Relaxed structures from a DFT study of an O vacancy near the interface of amorphous Al2O3 on amorphous In3GaZn2O8

They can include metastable forms and reference structures, such as a clean host or a free molecule. Learned potentials proposed many of the starting structures, and made any amorphous part.

A reaction's end (Al52Ga10H2In30O157Zn20, charge +2), relaxed in r2SCAN:
271
Lattice="11 0 0 0 11 0 0 0 26.1985" pbc="T T T"
O 0.335 10.053 0.193
In 8.218 3.455 0.296
O 7.556 9.463 0.256
H 8.924 5.959 0.352
In 2.592 3.714 0.645
O 5.588 7.168 0.628
Zn 3.557 0.324 0.8
Zn 6.869 0.169 0.851
O 9.253 5.257 0.932
O 1.272 7.723 0.991
O 5.947 3.127 1.097
Ga 5.756 5.27 1.06
In 3.521 7.463 1.117
In 9.409 9.181 1.124
O 3.872 5.222 1.407
Zn 0.074 2.382 1.633
In 0.283 5.958 1.554
O 9.197 2.414 1.708
O 3.228 9.651 1.756
O 3.266 2.022 1.914
Zn 1.312 9.798 2.006
O 1.043 3.976 2.307
O 9.574 7.463 2.316
O 5.8 0.089 2.448
O 0.835 0.78 2.615
O 8.855 10.583 2.569
O 6.596 5.63 2.724
In 5.326 2.117 2.792
Zn 8.499 5.812 2.865
O 3.952 7.255 3.169
Zn 4.114 5.176 3.424
Ga 2.331 1.541 3.505
Zn 8.848 2.761 3.55
O 0.645 6.518 3.625
O 0.238 9.429 3.634
In 4.288 9.476 3.587
Ga 10.272 0.062 3.659
O 7.157 1.966 3.922
O 9.486 4.535 4.001
Ga 10.246 7.735 4.106
O 4.749 3.539 4.17
O 6.165 8.925 4.201
In 7.25 10.718 4.174
O 3.567 0.39 4.278
In 0.677 4.4 4.375
Zn 2.38 7.113 4.385
O 10.053 1.585 4.607
In 6.402 6.893 4.584
O 2.676 5.27 4.84
O 1.796 2.582 4.916
O 8.569 7.147 4.894
O 2.966 8.748 5.225
Zn 1.196 9.484 5.407
O 8.954 10.221 5.471
In 6.319 2.907 5.618
O 6.882 5.032 5.668
O 10.862 8.088 5.887
O 6.365 0.497 5.986
Zn 4.323 0.534 6.063
In 8.983 4.975 6.091
O 5.102 6.901 6.24
In 3.145 3.941 6.284
O 0.134 4.872 6.327
In 9.197 1.087 6.492
Zn 1.207 1.603 6.566
O 4.532 2.41 6.607
O 8.128 2.975 6.736
In 8.92 8.443 6.833
O 1.125 10.677 6.865
Zn 0.396 6.589 7.112
In 3.914 8.278 7.146
Zn 5.878 5.5 7.323
O 10.626 2.11 7.481
O 9.355 6.444 7.626
O 4.304 10.323 7.605
O 2.151 2.83 7.771
O 1.806 7.784 7.858
O 7.169 8.735 7.908
In 6.448 10.769 8.007
O 4.185 4.734 8.086
Ga 0.947 9.49 8.237
O 8.392 0.547 8.365
In 4.024 2.54 8.724
O 10.186 9.138 8.76
O 5.973 1.719 8.913
In 7.792 2.791 8.856
O 6.843 4.841 8.9
In 0.39 3.033 9.138
O 4.4 8.041 9.231
Zn 8.657 5.609 9.253
O 9.447 3.864 9.708
Zn 2.29 7.518 9.822
O 1.837 9.65 9.847
In 6.588 8.157 9.875
In 3.984 10.111 9.889
O 3.289 1.072 10.015
In 4.828 5.215 10.069
In 9.266 0.083 10.19
O 6.12 10.197 10.151
O 10.883 1.317 10.336
Ga 10.17 8.057 10.332
O 1.864 3.757 10.392
O 8.514 7.212 10.39
O 0.535 6.896 10.583
Zn 1.523 0.437 10.678
O 4.649 3.258 10.725
Zn 5.972 1.651 10.934
O 7.965 1.68 10.862
O 3.216 6.331 11.057
O 6.029 6.514 11.142
O 9.869 9.519 11.504
Ga 3.014 2.767 11.582
In 1.438 5.325 11.844
In 9.211 2.968 11.878
O 3.742 9.546 12.009
Zn 7.874 6.403 12.138
O 2.103 1.315 12.324
In 4.503 7.492 12.303
O 10.851 4.005 12.402
O 7.928 4.541 12.581
O 5.31 1.242 12.686
O 6.253 8.587 12.677
O 2.908 4.103 12.85
Zn 5.516 10.358 12.817
O 10.002 1.401 13.283
Ga 9.919 8.976 13.291
O 8.704 7.574 13.483
Ga 0.822 1.453 13.593
In 2.456 9.477 13.643
O 0.622 8.391 13.721
O 0.907 5.674 14.007
O 3.401 7.541 14.005
Al 10.944 4.238 14.13
Ga 5.88 2.071 14.202
O 5.672 3.915 14.252
Al 7.522 4.232 14.275
Zn 3.845 4.521 14.365
O 7.694 2.425 14.451
In 7.13 8.509 14.579
O 1.306 10.964 14.567
O 0.899 2.893 14.736
O 6.338 10.457 14.674
O 9.396 9.934 14.811
Al 0.742 7.1 14.938
O 9.424 4.518 14.984
In 9.13 1.089 15.207
O 7.266 5.719 15.35
O 3.049 9.398 15.729
O 10.197 7.261 15.847
Al 3.628 7.644 15.849
O 5.228 1.585 15.925
O 4.034 5.774 15.909
Al 8.964 5.972 15.937
O 5.607 7.689 15.948
O 1.904 6.894 16.223
Al 6.128 0.075 16.283
O 2.976 3.534 16.294
Al 9.75 8.963 16.293
Al 1.795 10.539 16.257
Al 5.758 5.858 16.389
Al 1.194 2.658 16.489
O 8.067 8.478 16.623
O 10.361 2.08 16.712
Al 2.36 5.203 16.696
O 7.808 0.414 16.792
O 2.015 1.156 16.888
Al 4.519 2.885 16.948
O 0.264 9.728 16.934
O 0.614 4.32 17.081
O 5.72 4.191 17.235
Al 9.761 3.595 17.44
O 5.486 9.865 17.402
O 8.877 5.175 17.52
Al 6.524 8.287 17.481
O 8.024 2.904 17.858
O 3.835 7.764 17.862
O 6.613 6.415 17.977
Al 7.256 4.482 18.119
O 2.561 10.275 18.227
Al 7.893 1.245 18.341
Al 4.058 9.423 18.317
O 4.172 2.042 18.447
O 2.521 5.318 18.454
Al 2.51 1.153 18.698
Al 0.805 9.625 18.661
O 1.399 2.587 18.849
Al 2.682 6.98 18.935
Al 1.084 4.39 19.089
O 6.443 0.632 19.181
O 1.304 8.017 19.186
O 6.807 8.568 19.243
O 10.159 3.522 19.256
O 10.128 9.101 19.289
O 9.299 0.909 19.377
O 0.018 5.764 19.533
O 0.75 0.217 19.561
Al 10.855 1.876 19.552
Al 7.202 6.842 19.69
Al 5.03 1.567 19.945
O 7.493 4.759 19.896
Al 10.648 7.462 19.948
Al 9.414 5.067 20.058
O 8.9 6.84 20.106
O 4.503 9.394 20.126
Al 6.353 10.03 20.25
Al 9.453 10.375 20.255
O 3.31 0.901 20.411
O 3.409 6.803 20.534
O 5.882 2.859 20.95
O 1.831 4.323 20.911
O 5.91 6.414 20.866
O 7.937 10.249 21.061
Al 4.8 7.797 21.237
O 0.406 1.915 21.309
Al 6.108 4.668 21.296
Al 0.935 0.203 21.409
O 5.526 0.383 21.404
Al 3.765 10.499 21.478
Al 2.942 5.507 21.624
O 2.048 9.841 21.593
O 0.147 7.46 21.671
O 10.393 10.429 21.732
O 9.756 4.727 21.798
O 6.139 8.784 21.945
Al 1.365 3.11 22.093
Al 6.426 1.713 22.25
O 4.347 4.573 22.206
Al 1.71 8.15 22.385
Al 0.155 5.798 22.621
O 3.631 8.283 22.568
Al 7.529 9.537 22.604
O 8.122 2.16 22.734
O 7.146 4.78 22.835
O 1.936 6.333 22.816
Al 8.709 3.88 22.941
O 2.737 2.381 23.009
O 3.926 10.886 23.317
O 0.678 4.077 23.351
O 8.978 8.945 23.427
Al 10.481 10.041 23.421
O 0.947 0.39 23.49
Al 4.114 3.386 23.502
O 7.003 10.99 23.6
O 5.552 2.341 23.689
Al 2.598 0.842 23.897
O 0.7 8.775 23.941
O 10.215 6.128 24.082
O 5.021 6.388 24.107
Al 8.303 1.153 24.227
Al 6.572 5.727 24.235
Al 4.203 7.877 24.16
Al 5.356 10.736 24.338
Al 9.263 7.493 24.367
O 9.766 0.269 24.605
O 9.288 3.609 24.613
O 7.607 7.085 24.834
O 5.45 9.041 24.757
Al 0.026 3.979 24.96
O 3.993 3.354 25.288
Al 0.453 0.667 25.357
O 2.963 8.171 25.36
O 2.28 0.635 25.587
O 7.402 1.695 25.643
Al 5.599 2.465 25.599
O 6.656 4.676 25.647
Al 1.267 8.598 25.613
O 5.121 0.675 25.829
O 0.355 2.381 25.844
Al 6.565 8.183 25.819
H 9.87 7.997 25.856
O 1.056 4.952 26.033

A reaction's end (Al52Ga10H2In30O157Zn20, charge +2), relaxed in HSE06:
271
Lattice="11 0 0 0 11 0 0 0 26.1985" pbc="T T T"
O 0.45 10.148 0
H 10.513 9.928 0.1
In 8.384 3.48 0.261
O 7.387 9.359 0.381
In 2.599 3.711 0.597
Zn 3.539 0.349 0.743
O 5.639 7.136 0.661
Zn 6.844 0.213 0.811
O 9.382 5.127 0.984
O 1.232 7.741 0.994
O 5.95 3.148 1.139
Ga 5.787 5.208 1.069
In 3.521 7.421 1.051
O 3.894 5.207 1.398
In 0.224 5.935 1.466
Zn 0.036 2.421 1.557
O 9.157 2.244 1.715
O 3.202 9.654 1.676
O 3.254 2.012 1.913
Zn 1.266 9.581 1.981
In 7.793 8.628 2.237
O 1.065 3.95 2.259
O 5.765 0.086 2.467
O 0.785 0.734 2.513
O 9.341 7.37 2.497
Zn 8.573 5.486 2.732
O 6.644 5.671 2.728
In 5.304 2.116 2.795
O 8.635 10.464 2.788
O 3.876 7.298 3.099
Ga 2.273 1.479 3.448
Zn 4.059 5.154 3.396
Ga 10.262 0.009 3.464
In 4.291 9.463 3.489
Zn 8.856 2.608 3.571
O 0.59 6.486 3.558
O 0.196 9.384 3.631
O 6.339 8.776 3.79
O 7.098 1.955 3.996
O 9.475 4.382 4.096
O 4.767 3.555 4.164
Ga 10.201 7.657 4.167
O 3.477 0.307 4.266
In 0.676 4.389 4.31
Zn 2.335 7.109 4.328
In 7.226 10.799 4.36
O 9.977 1.355 4.628
In 6.504 6.76 4.642
O 2.669 5.266 4.829
O 1.752 2.544 4.859
O 8.54 7.177 5.065
O 2.988 8.72 5.206
Zn 1.194 9.467 5.389
In 6.264 2.898 5.657
O 6.92 4.957 5.75
O 8.729 10.135 5.775
O 10.88 8.052 5.892
O 6.186 0.395 6.027
Zn 4.196 0.487 6.08
In 9.035 4.793 6.176
O 5.191 6.952 6.233
In 3.073 3.929 6.289
O 0.192 4.852 6.277
Zn 1.168 1.604 6.537
In 9.255 0.968 6.601
O 4.462 2.389 6.584
O 8.077 2.845 6.771
In 8.895 8.338 6.928
O 1.044 10.664 6.859
Zn 0.391 6.556 7.104
In 3.895 8.235 7.145
Zn 5.869 5.494 7.348
O 10.592 2.218 7.413
O 4.261 10.265 7.629
O 9.374 6.312 7.661
O 2.125 2.802 7.778
O 1.816 7.753 7.849
O 7.145 8.687 8.003
In 6.441 10.714 8.036
O 4.162 4.726 8.059
Ga 0.923 9.446 8.219
O 8.369 0.53 8.478
In 4.001 2.504 8.704
O 10.19 9.015 8.733
O 5.942 1.683 8.914
In 7.753 2.748 8.886
O 6.807 4.798 8.933
In 0.347 2.989 9.15
O 4.381 7.991 9.226
Zn 8.616 5.565 9.301
O 9.404 3.803 9.748
Zn 2.248 7.502 9.829
O 1.817 9.614 9.826
In 6.543 8.132 9.919
In 3.953 10.065 9.868
O 3.292 1.028 9.985
In 4.774 5.211 10.056
O 10.889 1.226 10.237
O 6.069 10.167 10.185
In 9.2 0.12 10.328
Ga 10.132 8.036 10.341
O 1.779 3.767 10.4
O 8.483 7.181 10.422
O 0.505 6.897 10.634
Zn 1.537 0.411 10.66
O 4.576 3.254 10.69
Zn 5.897 1.631 10.931
O 7.916 1.703 10.942
O 3.18 6.314 11.059
O 5.976 6.49 11.151
O 9.821 9.502 11.517
Ga 2.951 2.808 11.57
In 9.146 3.014 11.941
In 1.388 5.33 11.864
O 3.709 9.522 12.009
Zn 7.827 6.434 12.181
O 2.068 1.346 12.289
In 4.461 7.471 12.303
O 10.81 4.012 12.449
O 7.909 4.579 12.648
O 5.304 1.224 12.7
O 6.211 8.546 12.707
O 2.886 4.13 12.843
Zn 5.493 10.334 12.807
O 10.005 1.407 13.278
Ga 9.91 8.974 13.314
O 8.677 7.601 13.521
Ga 0.824 1.46 13.593
O 0.611 8.387 13.735
In 2.446 9.451 13.651
O 0.887 5.676 14.027
O 3.389 7.535 14.012
Ga 5.895 2.047 14.203
Al 10.941 4.236 14.175
O 5.665 3.887 14.283
Al 7.497 4.228 14.323
O 7.708 2.425 14.44
Zn 3.835 4.479 14.378
O 1.333 10.967 14.545
In 7.108 8.523 14.593
O 0.908 2.887 14.748
O 6.354 10.47 14.671
O 9.422 9.959 14.822
Al 0.74 7.103 14.956
O 9.433 4.502 15.062
In 9.148 1.104 15.209
O 7.269 5.708 15.387
O 3.057 9.4 15.719
Al 3.631 7.648 15.85
O 5.255 1.588 15.93
O 4.042 5.783 15.909
O 10.198 7.272 15.862
O 5.616 7.694 15.95
Al 8.963 5.988 15.965
O 1.913 6.9 16.227
Al 1.809 10.544 16.24
Al 6.156 0.084 16.283
O 3 3.541 16.278
Al 9.76 8.979 16.295
Al 5.755 5.871 16.409
Al 1.21 2.659 16.509
O 8.074 8.494 16.615
O 10.373 2.089 16.712
Al 2.376 5.21 16.685
O 7.83 0.435 16.786
O 2.038 1.155 16.869
Al 4.543 2.894 16.939
O 0.284 9.737 16.925
O 0.637 4.338 17.056
O 5.728 4.206 17.251
Al 9.775 3.62 17.407
O 5.51 9.876 17.394
Al 6.536 8.3 17.481
O 8.895 5.203 17.554
O 8.042 2.926 17.84
O 3.854 7.786 17.846
O 6.622 6.435 17.977
Al 7.271 4.498 18.119
O 2.587 10.286 18.22
Al 7.921 1.267 18.332
Al 4.084 9.441 18.311
O 4.191 2.043 18.428
O 2.541 5.333 18.436
Al 2.533 1.157 18.681
Al 0.833 9.646 18.651
O 1.421 2.602 18.79
Al 2.697 6.997 18.906
Al 1.103 4.405 19.062
O 6.478 0.651 19.178
O 10.19 3.541 19.225
O 1.324 8.033 19.165
O 6.827 8.586 19.238
O 10.157 9.127 19.274
O 9.325 0.93 19.366
O 0.779 0.242 19.541
Al 10.883 1.895 19.518
O 0.048 5.781 19.51
Al 7.228 6.863 19.676
Al 5.053 1.581 19.922
O 7.509 4.78 19.887
Al 10.668 7.479 19.914
Al 9.436 5.092 20.007
O 8.928 6.859 20.054
O 4.542 9.424 20.114
Al 9.492 10.401 20.246
Al 6.394 10.049 20.264
O 3.346 0.92 20.393
O 3.454 6.83 20.49
O 5.875 2.902 20.916
O 1.883 4.338 20.859
O 5.945 6.448 20.857
O 7.987 10.247 21.066
Al 4.838 7.829 21.208
O 0.45 1.951 21.263
Al 6.127 4.706 21.278
Al 0.974 0.238 21.402
O 5.568 0.417 21.397
O 2.087 9.864 21.541
Al 3.798 10.52 21.457
Al 2.977 5.534 21.573
O 0.161 7.475 21.63
O 10.435 10.454 21.718
O 9.764 4.765 21.756
O 6.173 8.819 21.932
Al 1.408 3.143 22.052
Al 6.428 1.778 22.212
O 4.388 4.645 22.21
Al 1.738 8.178 22.314
O 3.659 8.293 22.53
Al 0.185 5.823 22.552
Al 7.588 9.522 22.609
O 8.127 2.163 22.692
O 1.966 6.365 22.745
O 7.165 4.786 22.803
Al 8.725 3.885 22.876
O 2.802 2.448 22.954
O 0.715 4.123 23.285
O 3.967 10.915 23.29
O 1.029 0.468 23.41
Al 10.505 10.023 23.391
Al 4.16 3.442 23.491
O 9.031 8.909 23.451
O 7.058 10.948 23.644
O 5.585 2.376 23.666
Al 2.676 0.92 23.841
O 0.784 8.813 23.831
O 10.328 6.104 24.093
Al 4.175 7.874 24.128
Al 8.321 1.171 24.195
Al 6.638 5.697 24.239
O 5.128 6.465 24.169
Al 5.388 10.766 24.329
O 9.827 0.324 24.522
O 9.307 3.662 24.528
Al 9.358 7.47 24.472
O 7.663 7.07 24.811
O 5.378 9.066 24.757
Al 0.011 4.209 24.883
Al 0.508 0.85 25.189
O 4.041 3.412 25.268
O 2.894 8.024 25.315
O 2.311 0.836 25.525
Al 1.158 8.413 25.513
O 7.456 1.746 25.625
Al 5.683 2.574 25.589
O 6.647 4.574 25.606
Al 6.508 8.112 25.706
O 5.164 0.734 25.809
O 0.318 2.515 25.777
H 10.198 8.075 25.76
O 1.16 5.028 25.98

A reaction's end (Al52Ga10H2In30O157Zn20, charge +2), relaxed in HSE06:
271
Lattice="11 0 0 0 11 0 0 0 26.1985" pbc="T T T"
In 8.399 3.511 0.272
O 7.396 9.366 0.399
In 2.684 3.622 0.605
O 5.631 7.141 0.626
Zn 3.543 0.322 0.744
Zn 6.895 0.24 0.844
O 1.237 7.651 0.839
O 9.427 5.154 0.977
In 3.517 7.421 1.043
O 5.949 3.156 1.139
Ga 5.79 5.213 1.077
O 3.896 5.2 1.393
In 0.322 5.847 1.408
Zn 0.013 2.414 1.598
O 9.124 2.289 1.75
O 3.172 9.643 1.686
O 3.277 1.99 1.942
Zn 1.167 9.666 1.852
O 1.091 3.924 2.275
In 7.757 8.658 2.28
O 5.771 0.097 2.475
O 0.769 0.768 2.539
O 9.32 7.417 2.465
Zn 8.609 5.529 2.714
O 6.669 5.699 2.709
In 5.315 2.127 2.803
O 8.6 10.502 2.799
O 3.866 7.282 3.09
Zn 4.037 5.164 3.398
Ga 10.241 0.016 3.469
Ga 2.268 1.484 3.469
O 0.587 6.485 3.505
In 4.252 9.461 3.495
Zn 8.841 2.633 3.605
O 0.19 9.395 3.583
O 6.299 8.789 3.813
O 7.086 1.971 4.02
O 9.473 4.409 4.099
Ga 10.205 7.672 4.118
O 4.77 3.577 4.16
O 3.464 0.308 4.285
In 0.668 4.399 4.31
Zn 2.31 7.115 4.308
In 7.196 10.817 4.374
O 9.97 1.367 4.637
In 6.497 6.758 4.637
O 2.651 5.279 4.836
O 1.749 2.556 4.875
O 8.532 7.199 5.035
O 2.973 8.717 5.195
Zn 1.181 9.48 5.351
In 6.248 2.917 5.672
O 6.917 4.969 5.755
O 8.72 10.145 5.768
O 10.881 8.05 5.85
O 6.176 0.416 6.048
Zn 4.186 0.499 6.093
In 9.031 4.799 6.176
O 5.179 6.955 6.227
In 3.046 3.945 6.303
O 0.192 4.852 6.283
Zn 1.157 1.606 6.54
In 9.241 0.976 6.603
O 4.444 2.406 6.587
O 8.07 2.857 6.774
O 1.038 10.663 6.837
In 8.889 8.343 6.901
Zn 0.386 6.569 7.084
In 3.883 8.239 7.134
Zn 5.857 5.507 7.349
O 10.584 2.213 7.424
O 9.366 6.324 7.647
O 4.25 10.267 7.63
O 2.112 2.802 7.788
O 1.807 7.758 7.839
O 7.141 8.691 7.991
In 6.433 10.717 8.043
O 4.15 4.735 8.065
Ga 0.919 9.45 8.203
O 8.36 0.535 8.481
In 3.993 2.511 8.708
O 10.186 9.016 8.715
O 5.933 1.69 8.92
In 7.744 2.755 8.887
O 6.798 4.808 8.931
In 0.339 2.996 9.154
O 4.37 7.99 9.218
Zn 8.611 5.573 9.289
O 9.396 3.812 9.744
Zn 2.242 7.507 9.819
O 1.808 9.622 9.813
In 6.536 8.127 9.901
In 3.945 10.066 9.865
O 3.288 1.032 9.989
In 4.766 5.218 10.057
O 6.061 10.16 10.182
In 9.193 0.125 10.328
O 10.879 1.239 10.253
Ga 10.127 8.041 10.325
O 1.778 3.772 10.399
O 8.478 7.186 10.413
O 0.5 6.902 10.625
Zn 1.529 0.415 10.655
O 4.57 3.261 10.695
Zn 5.889 1.647 10.937
O 7.907 1.707 10.943
O 3.173 6.323 11.058
O 5.97 6.499 11.15
O 9.818 9.503 11.509
Ga 2.944 2.811 11.572
In 9.143 3.018 11.933
In 1.385 5.337 11.856
O 3.698 9.527 12.009
Zn 7.822 6.434 12.172
O 2.063 1.346 12.289
In 4.453 7.478 12.302
O 10.809 4.011 12.434
O 7.899 4.577 12.637
O 5.298 1.228 12.706
O 6.199 8.552 12.714
O 2.879 4.134 12.844
Zn 5.488 10.339 12.806
O 9.999 1.411 13.28
Ga 9.905 8.973 13.305
O 8.671 7.603 13.513
Ga 0.818 1.461 13.59
O 0.607 8.394 13.736
In 2.442 9.458 13.656
O 0.878 5.682 14.014
O 3.383 7.538 14.014
Ga 5.89 2.046 14.211
Al 10.936 4.239 14.158
O 5.663 3.887 14.284
Al 7.497 4.228 14.316
O 7.702 2.425 14.445
Zn 3.834 4.478 14.375
In 7.104 8.526 14.591
O 1.334 10.976 14.554
O 0.905 2.894 14.74
O 6.354 10.476 14.674
O 9.419 9.959 14.815
O 9.427 4.509 15.034
Al 0.738 7.103 14.95
In 9.141 1.104 15.209
O 7.266 5.704 15.384
O 3.049 9.398 15.727
Al 3.625 7.643 15.849
O 5.251 1.586 15.941
O 4.039 5.777 15.909
O 10.194 7.269 15.856
O 5.613 7.688 15.949
Al 8.963 5.98 15.955
O 1.907 6.89 16.224
Al 1.803 10.547 16.249
Al 6.156 0.083 16.288
O 2.996 3.534 16.284
Al 9.756 8.977 16.286
Al 5.753 5.863 16.406
Al 1.203 2.659 16.495
O 8.07 8.495 16.61
O 10.37 2.092 16.705
Al 2.377 5.204 16.688
O 7.831 0.432 16.791
O 2.024 1.159 16.885
O 0.275 9.735 16.928
Al 4.536 2.887 16.954
O 0.636 4.326 17.07
O 5.726 4.2 17.258
Al 9.775 3.611 17.427
O 5.506 9.87 17.39
O 8.896 5.193 17.542
Al 6.534 8.293 17.474
O 8.043 2.921 17.849
O 3.847 7.78 17.842
O 6.627 6.426 17.974
Al 7.274 4.495 18.118
O 2.577 10.285 18.22
Al 7.92 1.263 18.338
Al 4.074 9.437 18.298
O 4.182 2.04 18.448
O 2.54 5.328 18.439
Al 2.525 1.155 18.697
Al 0.826 9.641 18.653
O 1.419 2.599 18.828
Al 2.694 6.992 18.906
Al 1.1 4.404 19.065
O 6.467 0.647 19.172
O 10.186 3.538 19.247
O 1.322 8.029 19.166
O 6.829 8.578 19.229
O 10.158 9.123 19.289
O 9.329 0.932 19.368
Al 10.883 1.894 19.543
O 0.039 5.78 19.497
O 0.774 0.235 19.551
Al 7.232 6.858 19.673
Al 5.046 1.568 19.942
O 7.519 4.773 19.889
Al 10.671 7.474 19.92
Al 9.441 5.093 20.027
O 8.927 6.859 20.073
O 4.535 9.417 20.097
Al 6.387 10.045 20.236
Al 9.503 10.406 20.254
O 3.332 0.901 20.413
O 3.454 6.822 20.488
O 5.947 6.434 20.847
O 5.901 2.873 20.928
O 1.869 4.355 20.873
O 7.978 10.28 21.041
Al 4.845 7.825 21.175
O 0.454 1.936 21.293
Al 6.136 4.686 21.27
Al 0.985 0.225 21.404
O 5.558 0.394 21.397
Al 3.793 10.491 21.479
Al 2.989 5.531 21.579
O 0.171 7.454 21.635
O 2.075 9.843 21.553
O 10.44 10.455 21.731
O 9.772 4.79 21.782
O 6.186 8.813 21.896
Al 1.41 3.147 22.052
Al 6.464 1.733 22.224
O 4.401 4.621 22.183
Al 1.731 8.165 22.328
O 3.678 8.323 22.499
Al 0.21 5.819 22.603
Al 7.551 9.589 22.584
O 8.161 2.177 22.695
O 7.167 4.786 22.807
O 1.99 6.361 22.766
Al 8.733 3.893 22.885
O 2.802 2.462 22.952
O 0.698 4.101 23.302
O 3.951 10.926 23.318
O 8.996 8.965 23.416
Al 10.54 10.058 23.416
O 1.049 0.407 23.472
Al 4.187 3.428 23.476
O 7.052 0.024 23.597
O 5.599 2.347 23.661
Al 2.668 0.957 23.868
O 0.741 8.76 23.856
O 10.338 6.221 24.101
O 5.084 6.441 24.12
Al 4.25 7.917 24.081
Al 8.364 1.194 24.207
Al 6.587 5.678 24.232
Al 9.209 7.439 24.197
Al 5.397 10.812 24.328
O 9.821 0.291 24.536
O 9.323 3.684 24.534
O 5.487 9.089 24.671
O 7.611 7.074 24.754
Al 0.068 3.956 24.921
Al 0.531 0.705 25.314
O 4.106 3.439 25.25
O 3.041 8.168 25.306
Al 1.358 8.617 25.51
O 2.37 1.035 25.561
O 7.479 1.765 25.629
Al 5.709 2.567 25.591
O 6.671 4.595 25.619
Al 6.52 8.139 25.715
O 5.192 0.731 25.832
O 0.189 2.37 25.82
H 9.562 8.579 25.895
O 1.204 4.837 25.952
H 9.782 7.879 26.099
O 0.655 10.112 26.172
